Relaxed structures from a DFT study of Cl substituting for Ti at the (101) twin boundary in C54 TiSi2

They can include metastable forms and reference structures, such as a clean host or a free molecule. Learned potentials proposed many of the starting structures, and made any amorphous part.

A slab (1 Cl, 112 Si and 55 Ti atoms), relaxed in r2SCAN with the first 20 atoms held:
168
Lattice="8.228 4.885 0 -8.228 4.885 0 0 0 39.89" pbc="T T F"
Ti 1.039 1.684 16.907
Ti -5.15 4.126 16.907
Ti 3.078 4.126 16.907
Ti 1.039 6.569 16.907
Si 2.454 2.659 18.899
Ti -3.07 2.854 18.903
Si -0.406 2.855 18.904
Si -6.565 5.101 18.899
Si 1.663 5.101 18.899
Si -3.705 5.297 18.904
Ti -1.041 5.296 18.903
Si 4.523 5.297 18.904
Ti 7.187 5.296 18.903
Si 2.454 7.544 18.899
Ti -3.07 7.739 18.903
Si -0.406 7.74 18.904
Ti 1.041 1.681 20.889
Ti -5.151 4.123 20.889
Ti 3.077 4.123 20.889
Ti 1.041 6.566 20.889
Si 4.642 3.261 6.378
Si 1.378 3.728 6.445
Si 2.618 5.854 6.444
Si 1.539 8.029 6.357
Si -3.779 3.212 6.493
Ti -1.137 3.196 6.506
Ti -3.045 5.649 6.528
Si -0.477 5.647 6.521
Ti 5.179 5.66 6.5
Ti -1.055 8.067 6.486
Si -0.47 0.764 6.571
Si 2.788 1.708 6.587
Ti -5.162 4.389 8.395
Ti 1.014 1.937 8.471
Ti 3.074 4.319 8.468
Si 5.885 4.338 8.542
Ti 1.034 6.755 8.507
Si 0.347 9.227 8.484
Si -1.793 1.896 8.57
Si -2.375 4.337 8.57
Si 0.235 4.345 8.593
Si -1.75 6.792 8.563
Si 3.811 6.806 8.551
Si -4.311 6.778 8.693
Ti -1.031 0.622 10.623
Ti -3.083 3.06 10.64
Si 2.354 3.095 10.613
Ti 5.15 3.067 10.63
Si -6.488 5.545 10.587
Ti -1.031 5.513 10.637
Si 1.758 5.532 10.616
Si 4.41 5.504 10.629
Si -0.279 7.962 10.615
Si 2.376 7.995 10.574
Si -0.309 3.061 10.651
Si -3.813 5.487 10.684
Si -2.364 1.792 12.705
Si 0.315 1.792 12.7
Si -4.435 4.232 12.72
Si -1.749 4.237 12.706
Ti 1.029 4.238 12.704
Si 3.805 4.237 12.703
Si 6.488 4.242 12.701
Ti -5.147 6.678 12.7
Si -2.358 6.684 12.707
Si 0.31 6.684 12.693
Ti 3.086 6.684 12.693
Ti 1.035 9.125 12.694
Si -0.303 0.522 14.766
Si 1.76 2.946 14.791
Si -3.806 2.961 14.772
Ti -1.028 2.963 14.773
Si 4.421 2.964 14.767
Si -5.874 5.39 14.793
Ti -3.082 5.404 14.774
Si -0.3 5.409 14.766
Si 2.358 5.39 14.787
Ti 5.147 5.402 14.774
Ti -1.028 7.848 14.773
Si 1.759 7.832 14.788
Si -1.757 1.69 16.836
Si -2.353 4.133 16.836
Si 5.874 4.133 16.837
Si -1.757 6.576 16.836
Si 0.292 4.124 16.863
Si -4.404 6.566 16.862
Si 3.824 6.565 16.864
Si 0.292 9.008 16.863
Si 0.292 4.122 20.943
Si -4.402 6.564 20.942
Si 3.827 6.563 20.943
Si 0.292 9.006 20.942
Si -1.757 1.69 20.971
Si -2.354 4.132 20.971
Si 5.874 4.132 20.972
Si -1.756 6.575 20.971
Si -0.304 0.524 23.036
Si 1.763 2.942 23.005
Si -3.806 2.965 23.036
Ti -1.03 2.963 23.037
Si 4.421 2.966 23.035
Si -5.871 5.383 23.004
Ti -3.082 5.405 23.035
Si -0.303 5.409 23.036
Si 2.357 5.384 23.003
Ti 5.149 5.407 23.038
Ti -1.029 7.85 23.035
Si 1.76 7.826 23.006
Si -2.363 1.801 25.116
Si 0.314 1.789 25.1
Si -4.426 4.23 25.102
Si -1.751 4.244 25.11
Ti 1.032 4.232 25.089
Si 3.808 4.232 25.106
Si 6.483 4.243 25.116
Ti -5.143 6.671 25.086
Si -2.359 6.686 25.105
Si 0.31 6.678 25.107
Ti 3.085 6.673 25.088
Ti 1.034 9.118 25.09
Ti -1.022 0.634 27.206
Ti -3.081 3.065 27.205
Si -0.315 3.068 27.168
Si 2.359 3.075 27.163
Ti 5.151 3.068 27.186
Si -6.477 5.511 27.186
Si -3.79 5.501 27.159
Ti -1.03 5.516 27.192
Si 1.749 5.521 27.171
Si 4.426 5.508 27.176
Si -0.296 7.96 27.184
Si 2.376 7.96 27.177
Si 0.31 4.322 29.206
Si -4.45 6.746 29.181
Si -1.745 1.921 29.307
Ti 1.055 1.899 29.287
Ti -5.168 4.344 29.279
Ti 3.072 4.336 29.256
Si -2.369 4.367 29.284
Si 5.886 4.353 29.263
Si -1.754 6.806 29.27
Ti 1.037 6.797 29.266
Si 3.826 6.786 29.253
Si 0.288 9.232 29.28
Si 4.389 3.135 31.123
Si -0.21 5.616 31.205
Si -3.744 3.126 31.332
Si 2.352 5.672 31.323
Si -0.235 0.78 31.391
Ti -1.051 3.226 31.418
Si 1.753 3.222 31.393
Ti 5.116 5.548 31.371
Ti -3.064 5.643 31.387
Si -5.834 5.692 31.447
Ti -1.008 8.061 31.389
Si 1.79 8.114 31.384
Si -4.526 4.454 33.145
Si 3.527 4.335 33.252
Si -1.388 5.395 33.274
Si -2.92 7.595 33.275
Ti 1.008 4.487 33.406
Si 6.707 4.71 33.365
Ti 3.108 6.883 33.397
Si 0.504 6.964 33.389
Si -2.535 1.997 33.51
Si -0.001 2.107 33.484
Ti -7.171 4.508 33.623
Cl -6.872 4.624 35.857

A slab (112 Si and 56 Ti atoms), relaxed in r2SCAN with the first 20 atoms held:
168
Lattice="8.228 4.885 0 -8.228 4.885 0 0 0 39.89" pbc="T T F"
Ti 1.039 1.684 16.907
Ti -5.15 4.126 16.907
Ti 3.078 4.126 16.907
Ti 1.039 6.569 16.907
Si 2.454 2.659 18.899
Ti -3.07 2.854 18.903
Si -0.406 2.855 18.904
Si -6.565 5.101 18.899
Si 1.663 5.101 18.899
Si -3.705 5.297 18.904
Ti -1.041 5.296 18.903
Si 4.523 5.297 18.904
Ti 7.187 5.296 18.903
Si 2.454 7.544 18.899
Ti -3.07 7.739 18.903
Si -0.406 7.74 18.904
Ti 1.041 1.681 20.889
Ti -5.151 4.123 20.889
Ti 3.077 4.123 20.889
Ti 1.041 6.566 20.889
Si 4.641 3.261 6.38
Si 1.377 3.729 6.447
Si 2.619 5.852 6.443
Si 1.535 8.024 6.354
Si -3.778 3.211 6.492
Ti -1.137 3.197 6.506
Ti -3.045 5.648 6.527
Si -0.476 5.649 6.52
Ti 5.179 5.659 6.499
Ti -1.056 8.068 6.485
Si -0.471 0.765 6.57
Si 2.788 1.707 6.588
Ti -5.163 4.389 8.393
Ti 1.013 1.937 8.471
Ti 3.074 4.319 8.468
Si 5.885 4.337 8.542
Ti 1.035 6.754 8.507
Si 3.811 6.806 8.55
Si 0.346 9.227 8.482
Si -1.793 1.896 8.57
Si -2.376 4.337 8.569
Si 0.235 4.346 8.594
Si -1.749 6.792 8.563
Si -4.311 6.777 8.694
Ti -1.031 0.622 10.622
Ti -3.083 3.06 10.64
Si 2.354 3.095 10.613
Ti 5.15 3.067 10.63
Si -6.488 5.545 10.587
Ti -1.031 5.513 10.637
Si 1.758 5.531 10.617
Si 4.41 5.504 10.629
Si -0.279 7.961 10.615
Si 2.376 7.995 10.574
Si -0.309 3.061 10.651
Si -3.814 5.486 10.684
Si -2.364 1.792 12.705
Si 0.315 1.792 12.7
Si -4.435 4.232 12.72
Si -1.75 4.237 12.706
Ti 1.028 4.238 12.704
Si 3.805 4.237 12.703
Si 6.488 4.242 12.701
Ti -5.147 6.678 12.7
Si -2.358 6.684 12.707
Si 0.309 6.684 12.693
Ti 3.086 6.684 12.693
Ti 1.035 9.125 12.694
Si -0.303 0.522 14.767
Si 1.76 2.946 14.791
Si -3.806 2.961 14.772
Ti -1.028 2.963 14.773
Si 4.421 2.964 14.767
Si -5.874 5.39 14.793
Ti -3.082 5.404 14.774
Si -0.3 5.409 14.766
Si 2.358 5.39 14.787
Ti 5.147 5.402 14.774
Ti -1.028 7.848 14.773
Si 1.759 7.832 14.787
Si -1.757 1.69 16.836
Si -2.353 4.133 16.837
Si 5.874 4.132 16.837
Si -1.756 6.576 16.836
Si 0.292 4.124 16.862
Si -4.404 6.566 16.862
Si 3.824 6.565 16.864
Si 0.292 9.008 16.863
Si 0.291 4.122 20.943
Si -4.401 6.564 20.943
Si 3.826 6.564 20.944
Si 0.292 9.006 20.943
Si -1.756 1.69 20.972
Si -2.353 4.132 20.973
Si 5.874 4.132 20.973
Si -1.756 6.575 20.973
Si -0.304 0.524 23.036
Si 1.762 2.94 23.003
Si -3.805 2.968 23.037
Ti -1.029 2.965 23.038
Si 4.422 2.969 23.038
Si -5.87 5.382 23.004
Ti -3.081 5.408 23.038
Si -0.305 5.41 23.038
Si 2.357 5.382 23.004
Ti 5.148 5.409 23.039
Si 1.761 7.824 23.003
Ti -1.03 7.851 23.039
Si -2.362 1.806 25.119
Si 0.315 1.785 25.102
Si -4.421 4.231 25.108
Si -1.751 4.249 25.112
Ti 1.032 4.228 25.084
Si 3.81 4.233 25.109
Si 6.481 4.249 25.119
Ti -5.14 6.672 25.085
Si -2.36 6.69 25.114
Si 0.314 6.673 25.108
Ti 3.088 6.672 25.085
Ti 1.034 9.112 25.084
Ti -1.025 0.636 27.211
Ti -3.078 3.077 27.209
Si -0.32 3.068 27.162
Si 2.366 3.056 27.168
Ti 5.143 3.075 27.2
Si -6.477 5.496 27.169
Si -3.798 5.513 27.182
Ti -1.031 5.515 27.202
Si 1.757 5.503 27.167
Si 4.425 5.52 27.191
Si 2.376 7.946 27.173
Si -0.307 7.956 27.18
Ti 1.035 1.886 29.239
Si 0.304 4.313 29.202
Ti 3.083 4.34 29.243
Si -4.422 6.773 29.235
Si -1.735 1.946 29.321
Ti -5.145 4.334 29.257
Si -2.373 4.38 29.309
Si 5.874 4.367 29.279
Si -1.757 6.815 29.282
Ti 1.04 6.777 29.25
Si 3.837 6.788 29.272
Si 0.299 9.215 29.257
Si -0.195 5.608 31.19
Si -0.3 0.752 31.335
Si 1.74 3.166 31.314
Si 4.349 3.178 31.291
Si -5.905 5.609 31.314
Si 2.367 5.62 31.322
Si 1.773 8.051 31.341
Si -3.766 3.173 31.404
Ti 5.152 5.587 31.386
Ti -3.099 5.656 31.422
Ti -1.038 8.037 31.424
Ti -1.047 3.221 31.5
Si -4.583 4.479 33.318
Si -1.323 5.427 33.298
Si 0.341 2.04 33.395
Ti 2.98 2.026 33.378
Ti -7.16 4.488 33.387
Ti 1.07 4.476 33.359
Si 3.638 4.479 33.369
Si 6.738 4.688 33.448
Ti 3.059 6.897 33.401
Si -2.735 7.452 33.44
Si -2.579 1.972 33.538
Si 0.531 6.975 33.506
